Relaxed structures: Fm-3m Cu(110) on Pm-3m CsBr(110)

3 cells of Cu(110) on 1 of CsBr(110), with [1-1-2] along [001]; the film is strained by −2.3% and −2.3% in the plane and +2.4% along its normal. The learned potential PET-MAD placed the film on the substrate, for up to three pairs of terminations. DFT then relaxed up to 6 Å on each side of the interface, with the rest of the substrate held and the rest of the film rigid, and the same atoms of each slab alone.

The interface (6 Br, 6 Cs and 30 Cu atoms), relaxed in r2SCAN+rVV10:
42
Lattice="4.2709 0 0 0 6.04 0 0 0 43.2" pbc="T T F"
Cs 0 3.019 6.995
Br 2.135 6.035 6.982
Cs 0.011 0.009 10.005
Br 2.127 3.018 9.999
Br 2.135 0 13.035
Cs 0 3.02 13.035
Cs 0 0 16.055
Br 2.135 3.02 16.055
Br 2.128 0.016 19.017
Cs 4.233 3.032 19.078
Cs 0.01 6.027 21.937
Br 2.006 3.074 22.165
Cu 1.602 3.44 24.733
Cu 0.139 1.442 24.954
Cu 2.984 5.487 24.958
Cu 2.272 1.46 26.097
Cu 3.721 3.462 26.07
Cu 0.865 5.449 26.068
Cu 0.148 1.443 27.43
Cu 1.579 3.461 27.356
Cu 2.997 5.474 27.434
Cu 2.281 1.453 28.684
Cu 3.71 3.46 28.678
Cu 0.864 5.469 28.678
Cu 0.147 1.447 29.97
Cu 1.572 3.462 29.954
Cu 2.997 5.474 29.97
Cu 2.284 1.447 31.246
Cu 3.708 3.461 31.246
Cu 0.861 5.474 31.246
Cu 0.148 1.447 32.51
Cu 1.572 3.461 32.51
Cu 2.996 5.474 32.51
Cu 2.285 1.45 33.776
Cu 3.709 3.463 33.776
Cu 0.862 5.477 33.776
Cu 0.148 1.448 35.083
Cu 1.572 3.461 35.083
Cu 2.995 5.475 35.083
Cu 2.282 1.448 36.268
Cu 3.706 3.461 36.268
Cu 0.859 5.474 36.268

The slab of Pm-3m CsBr(110) alone (6 Br and 6 Cs atoms), relaxed in r2SCAN+rVV10:
12
Lattice="4.2709 0 0 0 6.04 0 0 0 28.8" pbc="T T F"
Cs 0 3.019 6.843
Br 2.135 6.035 6.83
Br 2.127 3.018 9.847
Cs 0.011 0.009 9.853
Br 2.135 0 12.883
Cs 0 3.02 12.883
Cs 0 0 15.903
Br 2.135 3.02 15.903
Cs 4.266 3.018 18.934
Br 2.133 6.037 18.953
Cs 0.013 0.011 21.96
Br 2.137 3.02 21.97

The strained slab of Fm-3m Cu(110) alone (30 Cu atoms), relaxed in r2SCAN+rVV10:
30
Lattice="4.2709 0 0 0 6.04 0 0 0 25.6" pbc="T T F"
Cu 0.134 1.456 7.091
Cu 1.557 3.47 7.091
Cu 2.981 5.483 7.091
Cu 2.269 1.456 8.275
Cu 3.693 3.47 8.275
Cu 0.846 5.483 8.275
Cu 0.134 1.456 9.607
Cu 1.558 3.47 9.607
Cu 2.981 5.483 9.607
Cu 2.27 1.456 10.876
Cu 3.693 3.47 10.876
Cu 0.846 5.483 10.876
Cu 0.134 1.456 12.162
Cu 1.558 3.47 12.162
Cu 2.982 5.483 12.162
Cu 2.27 1.456 13.437
Cu 3.694 3.47 13.437
Cu 0.846 5.483 13.437
Cu 0.134 1.456 14.701
Cu 1.558 3.47 14.701
Cu 2.982 5.483 14.701
Cu 2.271 1.459 15.967
Cu 3.695 3.472 15.967
Cu 0.847 5.486 15.967
Cu 0.134 1.457 17.275
Cu 1.558 3.47 17.275
Cu 2.981 5.484 17.275
Cu 2.268 1.456 18.459
Cu 3.692 3.47 18.459
Cu 0.844 5.483 18.459
